Relaxed surfaces of LuGeHf2AsIr (Pmmn)

Miller indices refer to the conventional cell with roughly a = 3.8 Å, b = 4.0 Å, c = 15.7 Å. A slab's termination, or an adsorbate's site, needn't be the most stable one. Unless it was free, the lattice is the bulk crystal's, which may come from another functional.

A (001) slab with O added as an adsorbate (As8Ge8Hf16Ir8Lu8O), relaxed in RPBE with the first 24 atoms held:
49
Lattice="0 8.1006 0 -7.6885 -4.0503 0 0 0 28.2943" pbc="T T F"
As -6.727 -3.038 6.24
As -6.727 1.013 6.24
As -2.883 1.013 6.24
As -2.883 5.063 6.24
Lu -4.805 -1.013 6.596
Lu -4.805 3.038 6.596
Lu -0.961 3.038 6.596
Lu -0.961 7.088 6.596
Hf -6.727 -3.038 9.047
Hf -6.727 1.013 9.047
Hf -2.883 1.013 9.047
Hf -2.883 5.063 9.047
Ge -4.805 -1.013 9.466
Ge -4.805 3.038 9.466
Ge -0.961 3.038 9.466
Ge -0.961 7.088 9.466
Ir -4.805 1.013 11.217
Ir -0.961 1.013 11.217
Ir -4.805 5.063 11.217
Ir -0.961 5.063 11.217
Hf -6.727 -1.013 11.889
Hf -2.883 -1.013 11.889
Hf -6.727 3.038 11.889
Hf -2.883 3.038 11.889
Hf -4.805 1.013 13.91
Hf -0.957 1.012 13.905
Hf -4.805 5.058 13.918
Hf -0.965 5.062 13.905
Ir -6.755 -1.018 14.568
Ir -2.855 -1.018 14.568
Ir -6.74 3.042 14.571
Ir -2.871 3.042 14.571
Ge -6.734 1.013 16.307
Ge -2.877 1.013 16.307
Ge -6.735 -3.037 16.366
Ge -2.876 5.064 16.366
Hf -4.805 -1.028 16.688
Hf -4.805 3.028 16.748
Hf -0.972 3.046 16.749
Hf -0.95 7.096 16.749
Lu -6.846 1.101 19.154
Lu -2.765 1.101 19.154
Lu -6.609 -2.999 19.328
Lu -3.002 5.101 19.328
As -4.805 -0.736 19.438
As -4.805 2.91 19.45
As -0.929 3.087 19.577
As -0.993 7.137 19.577
O -4.805 -2.378 20.449

A (001) slab with O added as an adsorbate (As8Ge8Hf16Ir8Lu8O), relaxed in RPBE with the first 24 atoms held:
49
Lattice="0 8.1006 0 -7.6885 -4.0503 0 0 0 28.2943" pbc="T T F"
As -6.727 -3.038 6.24
As -6.727 1.013 6.24
As -2.883 1.013 6.24
As -2.883 5.063 6.24
Lu -4.805 -1.013 6.596
Lu -4.805 3.038 6.596
Lu -0.961 3.038 6.596
Lu -0.961 7.088 6.596
Hf -6.727 -3.038 9.047
Hf -6.727 1.013 9.047
Hf -2.883 1.013 9.047
Hf -2.883 5.063 9.047
Ge -4.805 -1.013 9.466
Ge -4.805 3.038 9.466
Ge -0.961 3.038 9.466
Ge -0.961 7.088 9.466
Ir -4.805 1.013 11.217
Ir -0.961 1.013 11.217
Ir -4.805 5.063 11.217
Ir -0.961 5.063 11.217
Hf -6.727 -1.013 11.889
Hf -2.883 -1.013 11.889
Hf -6.727 3.038 11.889
Hf -2.883 3.038 11.889
Hf -4.803 1.013 13.917
Hf -0.961 1.013 13.91
Hf -4.808 5.063 13.917
Hf -0.961 5.063 13.912
Ir -6.668 -1.012 14.57
Ir -2.942 -1.014 14.57
Ir -6.668 3.037 14.57
Ir -2.942 3.039 14.57
Ge -6.718 1.013 16.317
Ge -2.892 5.063 16.317
Ge -6.692 -3.038 16.393
Ge -2.919 1.013 16.393
Hf -0.961 2.981 16.653
Hf -0.961 7.145 16.653
Hf -4.805 -1.013 16.833
Hf -4.805 3.038 16.833
Lu -6.643 1.013 19.204
Lu -2.968 5.063 19.204
As -0.961 3.223 19.257
As -0.961 6.903 19.257
As -4.805 -1.013 19.612
As -4.805 3.038 19.612
Lu -6.985 -3.038 19.846
Lu -2.625 1.013 19.846
O -0.961 1.013 21.078

A (001) slab with H2O added as an adsorbate (As8Ge8H2Hf16Ir8Lu8O), relaxed in RPBE with the first 24 atoms held:
51
Lattice="0 8.1006 0 -7.6885 -4.0503 0 0 0 28.2943" pbc="T T F"
As -6.727 -3.038 6.24
As -6.727 1.013 6.24
As -2.883 1.013 6.24
As -2.883 5.063 6.24
Lu -4.805 -1.013 6.596
Lu -4.805 3.038 6.596
Lu -0.961 3.038 6.596
Lu -0.961 7.088 6.596
Hf -6.727 -3.038 9.047
Hf -6.727 1.013 9.047
Hf -2.883 1.013 9.047
Hf -2.883 5.063 9.047
Ge -4.805 -1.013 9.466
Ge -4.805 3.038 9.466
Ge -0.961 3.038 9.466
Ge -0.961 7.088 9.466
Ir -4.805 1.013 11.217
Ir -0.961 1.013 11.217
Ir -4.805 5.063 11.217
Ir -0.961 5.063 11.217
Hf -6.727 -1.013 11.889
Hf -2.883 -1.013 11.889
Hf -6.727 3.038 11.889
Hf -2.883 3.038 11.889
Hf -4.804 1.013 13.905
Hf -0.958 1.013 13.904
Hf -4.799 5.063 13.908
Hf -0.964 5.063 13.908
Ir -6.722 -1.01 14.573
Ir -2.883 -1.018 14.575
Ir -6.722 3.036 14.573
Ir -2.883 3.043 14.575
Ge -6.726 -3.038 16.318
Ge -6.722 1.013 16.325
Ge -2.883 1.013 16.322
Ge -2.883 5.063 16.37
Hf -4.801 -1.016 16.745
Hf -4.801 3.042 16.745
Hf -0.962 3.04 16.736
Hf -0.962 7.086 16.736
Lu -6.728 -3.038 19.161
Lu -6.745 1.013 19.176
Lu -2.883 1.013 19.17
Lu -2.871 5.063 19.336
As -4.823 -0.995 19.548
As -4.823 3.02 19.548
As -0.954 3.02 19.535
As -0.954 7.105 19.535
O -3.126 5.063 21.818
H -3.716 4.291 21.926
H -3.716 5.835 21.926
